Relaxed structures: P63/mmc C(0001) on Pnma TlF3(010)

15 cells of C(0001) on 3 of TlF3(010), with [1-210] along [101]; the film is strained by +4.6% and +2.7% in the plane and +0.5% along its normal. The learned potential PET-MAD placed the film on the substrate, for up to three pairs of terminations. DFT then relaxed up to 6 Å on each side of the interface, with the rest of the substrate held and the rest of the film rigid, and the same atoms of each slab alone.

The interface (C120F108Tl36), relaxed in r2SCAN+rVV10:
264
Lattice="4.6944 5.9788 0 -9.3887 5.9788 0 0 0 48" pbc="T T F"
F -0.834 0.972 7.263
F -6.203 3.962 7.26
F -1.508 3.962 7.26
F -5.528 6.951 7.263
F -0.833 6.951 7.263
F -6.203 9.941 7.26
F -3.993 3.237 8.382
F 0.702 3.237 8.382
F -7.741 6.227 8.376
F -3.046 6.227 8.376
F 1.648 6.227 8.376
F -3.993 9.216 8.382
Tl -2.074 2.244 8.528
Tl -4.962 5.232 8.53
Tl -0.268 5.232 8.53
Tl -6.769 8.223 8.528
Tl -2.074 8.223 8.528
Tl -4.962 11.211 8.53
F -0.758 0.983 9.864
F -1.59 3.977 9.863
F 3.105 3.977 9.863
F -5.452 6.962 9.864
F -0.758 6.962 9.864
F -1.59 9.955 9.863
F -3.085 2.034 10.728
F -3.954 5.021 10.728
F 0.74 5.021 10.728
F -7.78 8.013 10.728
F -3.085 8.013 10.728
F -3.954 11 10.728
Tl 0.202 0.774 12.027
F -0.571 2.785 12.043
Tl -2.548 3.764 12.027
Tl 2.146 3.764 12.027
F -6.469 5.774 12.044
F -1.775 5.774 12.044
F 2.919 5.774 12.044
Tl -4.492 6.753 12.027
Tl 0.202 6.753 12.027
F -5.266 8.764 12.043
F -0.571 8.764 12.043
Tl -2.548 9.743 12.027
F -3.056 2.001 13.303
F -3.985 4.99 13.303
F 0.709 4.99 13.303
F -7.75 7.98 13.303
F -3.056 7.98 13.303
F -3.985 10.969 13.303
F -0.709 0.988 14.221
F -1.638 3.978 14.221
F 3.056 3.978 14.221
F -5.403 6.967 14.221
F -0.709 6.967 14.221
F -1.638 9.957 14.221
Tl -2.148 2.21 15.501
F -4.129 3.172 15.501
F 0.565 3.172 15.501
Tl -4.893 5.199 15.501
Tl -0.199 5.199 15.501
F -7.607 6.162 15.501
F -2.912 6.162 15.501
F 1.782 6.162 15.501
Tl -6.843 8.188 15.501
Tl -2.148 8.188 15.501
F -4.129 9.151 15.501
Tl -4.893 11.178 15.501
F -0.709 0.988 16.781
F -1.638 3.978 16.781
F 3.056 3.978 16.781
F -5.403 6.967 16.781
F -0.709 6.967 16.781
F -1.638 9.957 16.781
F -3.056 2.001 17.7
F -3.985 4.99 17.7
F 0.709 4.99 17.7
F -7.75 7.98 17.7
F -3.056 7.98 17.7
F -3.985 10.969 17.7
Tl 0.199 0.78 18.98
F -0.565 2.807 18.98
Tl -2.546 3.769 18.98
Tl 2.148 3.769 18.98
F -6.476 5.796 18.98
F -1.782 5.796 18.98
F 2.912 5.796 18.98
Tl -4.495 6.758 18.98
Tl 0.199 6.758 18.98
F -5.26 8.785 18.98
F -0.565 8.785 18.98
Tl -2.546 9.748 18.98
F -3.056 2.001 20.259
F -3.985 4.99 20.259
F 0.709 4.99 20.259
F -7.75 7.98 20.259
F -3.056 7.98 20.259
F -3.985 10.969 20.259
F -0.709 0.988 21.178
F -1.638 3.978 21.178
F 3.056 3.978 21.178
F -5.403 6.967 21.178
F -0.709 6.967 21.178
F -1.638 9.957 21.178
Tl -2.143 2.2 22.438
Tl -4.904 5.189 22.442
Tl -0.209 5.188 22.44
F -7.63 6.16 22.448
Tl -6.838 8.179 22.437
Tl -2.145 8.178 22.44
Tl -4.905 11.166 22.437
F -4.117 3.168 22.458
F 0.577 3.17 22.46
F -2.931 6.156 22.458
F 1.763 6.159 22.46
F -4.116 9.15 22.473
F -0.747 0.939 23.776
F -1.599 3.919 23.782
F 3.081 3.932 23.776
F -5.437 6.923 23.779
F -0.741 6.921 23.769
F -1.613 9.908 23.78
F -3.091 1.982 24.629
F -3.94 4.978 24.63
F 0.746 4.973 24.625
F -7.793 7.958 24.625
F -3.104 7.962 24.629
F -3.947 10.948 24.623
Tl 0.255 0.753 25.922
Tl -2.616 3.745 25.925
Tl 2.076 3.744 25.92
Tl -4.433 6.734 25.923
Tl 0.259 6.739 25.919
Tl -2.618 9.724 25.925
F -0.716 2.746 26.17
F -6.333 5.736 26.162
F -1.646 5.741 26.164
F 3.04 5.742 26.157
F -5.411 8.725 26.164
F -0.717 8.727 26.171
F 1.508 2.022 27.22
F -3.863 5.014 27.221
F 0.819 5.014 27.215
F -3.203 8.015 27.234
F 1.511 8.004 27.233
F -3.881 10.989 27.225
C 0.468 0.737 29.997
C 0.669 2.198 30.007
C -1.833 2.595 30.001
C 2.026 2.729 30.006
C -4.333 2.996 29.991
C -0.475 3.129 30.003
C -2.977 3.529 29.994
C -5.481 3.924 29.991
C 2.237 4.189 30.001
C -0.264 4.589 30.003
C 3.594 4.724 29.991
C -2.77 4.989 30.004
C 1.092 5.123 30.006
C -5.274 5.386 29.997
C -1.412 5.517 30.001
C -7.775 5.784 29.996
C -3.917 5.92 30.008
C 3.803 6.186 29.987
C -6.419 6.318 29.996
C 1.294 6.582 29.997
C -1.209 6.98 29.999
C 2.653 7.113 29.993
C -3.71 7.378 30.008
C 0.148 7.515 29.997
C -6.214 7.78 30.004
C -2.353 7.912 30.003
C -4.856 8.31 30.006
C -2.146 9.373 29.997
C -4.65 9.77 29.996
C -3.294 10.303 29.997
C 0.46 0.68 33.37
C -0.688 1.61 33.37
C 2.024 2.672 33.37
C -0.477 3.071 33.371
C -2.981 3.47 33.37
C 0.879 3.603 33.37
C -5.487 3.868 33.371
C -1.623 4.002 33.371
C -4.129 4.398 33.37
C 3.591 4.664 33.369
C -6.633 4.8 33.37
C 1.086 5.064 33.368
C -1.42 5.463 33.37
C 2.445 5.594 33.367
C -3.92 5.86 33.371
C -0.062 5.993 33.368
C -6.423 6.26 33.371
C -2.564 6.394 33.37
C -5.065 6.793 33.37
C 2.649 7.055 33.368
C -7.57 7.189 33.371
C 0.148 7.454 33.369
C -2.356 7.854 33.37
C 1.505 7.988 33.37
C -4.861 8.255 33.372
C -0.998 8.385 33.369
C -3.502 8.783 33.37
C -6.009 9.183 33.368
C -3.294 10.243 33.37
C -4.44 11.175 33.369
C 0.427 0.732 36.727
C 0.635 2.193 36.727
C -1.869 2.592 36.727
C 1.991 2.725 36.727
C -4.372 2.991 36.727
C -0.512 3.123 36.727
C -3.016 3.522 36.727
C -5.519 3.921 36.727
C 2.2 4.186 36.727
C -0.304 4.585 36.727
C 3.556 4.718 36.727
C -2.807 4.984 36.727
C 1.053 5.116 36.727
C -5.311 5.382 36.727
C -1.451 5.515 36.727
C -7.815 5.781 36.727
C -3.955 5.914 36.727
C 3.765 6.179 36.727
C -6.458 6.312 36.727
C 1.261 6.578 36.727
C -1.243 6.976 36.727
C 2.617 7.109 36.727
C -3.746 7.375 36.727
C 0.114 7.508 36.727
C -6.25 7.774 36.727
C -2.39 7.906 36.727
C -4.894 8.305 36.727
C -2.182 9.368 36.727
C -4.685 9.767 36.727
C -3.329 10.298 36.727
C 0.489 0.755 40.354
C -0.657 1.685 40.354
C -3.161 2.084 40.354
C 2.054 2.748 40.354
C -0.449 3.146 40.354
C -2.953 3.545 40.354
C 0.907 3.678 40.354
C -5.457 3.944 40.354
C -1.596 4.077 40.354
C -4.1 4.475 40.354
C 3.619 4.741 40.354
C -6.603 4.874 40.354
C 1.115 5.139 40.354
C -1.388 5.538 40.354
C 2.472 5.671 40.354
C -3.892 5.936 40.354
C -0.031 6.07 40.354
C -6.396 6.335 40.354
C -2.535 6.468 40.354
C -5.039 6.867 40.354
C 2.68 7.132 40.354
C -7.542 7.266 40.354
C 0.177 7.531 40.354
C -2.327 7.929 40.354
C -4.831 8.328 40.354
C -0.97 8.461 40.354
C -3.474 8.86 40.354
C -5.978 9.258 40.354
C -3.266 10.321 40.354
C -4.413 11.251 40.354
